Relaxed structures: MgI2 on MoSeTe

In the stack, the two sheets are strained by up to about 3% to share a cell.

The stack (I18Mg9Mo13Se13Te13), relaxed in r2SCAN+rVV10:
66
Lattice="12.4066 0 0 -6.2033 10.7444 0 0 0 24.7031" pbc="T T F"
Se 7.162 0.281 7.005
Se 3.82 1.107 7.006
Se 0.478 1.925 7.01
Se 9.541 2.754 7.008
Se 6.202 3.582 7.013
Se 2.868 4.402 7.01
Se -0.478 5.229 6.999
Se 8.58 6.06 7.003
Se 5.248 6.884 7.009
Se 1.914 7.709 7
Se -1.431 8.543 6.994
Se -4.776 9.369 7.006
Se 4.297 10.193 7.01
Mo 0 0 8.613
Mo 9.069 0.826 8.611
Mo 5.73 1.653 8.611
Mo 2.387 2.477 8.612
Mo -0.957 3.303 8.606
Mo 8.11 4.133 8.611
Mo 4.771 4.957 8.616
Mo 1.43 5.779 8.6
Mo -1.912 6.612 8.591
Mo 7.155 7.441 8.608
Mo 3.818 8.262 8.608
Mo 0.481 9.09 8.593
Mo -2.861 9.921 8.599
Te 7.162 0.264 10.45
Te -0.487 5.239 10.439
Te 8.591 6.071 10.446
Te 1.902 7.704 10.442
Te -1.426 8.539 10.429
Te 3.825 1.097 10.454
Te 0.474 1.93 10.46
Te 9.542 2.758 10.458
Te 6.206 3.581 10.464
Te 2.856 4.405 10.459
Te 5.248 6.888 10.461
Te -4.762 9.371 10.452
Te 4.294 10.188 10.46
I 2.371 1.365 14.345
I 6.506 1.374 14.345
I 10.649 1.366 14.339
I 4.451 4.949 14.34
I 8.583 4.932 14.338
I 6.505 8.518 14.346
I 0.321 4.945 14.357
I -1.766 8.524 14.366
I 2.385 8.539 14.351
Mg 0.304 0.175 16.031
Mg 4.447 0.175 16.033
Mg 8.579 0.17 16.024
Mg -1.779 3.759 16.027
Mg 2.375 3.76 16.034
Mg 6.529 3.764 16.027
Mg -3.825 7.319 16.028
Mg 0.314 7.342 16.026
Mg 4.455 7.33 16.046
I 0.304 2.559 17.707
I 4.448 2.562 17.704
I 8.58 2.554 17.711
I -1.756 6.137 17.709
I 2.379 6.143 17.712
I 6.516 6.138 17.713
I -3.827 9.718 17.705
I 0.313 9.721 17.71
I 4.445 9.722 17.711
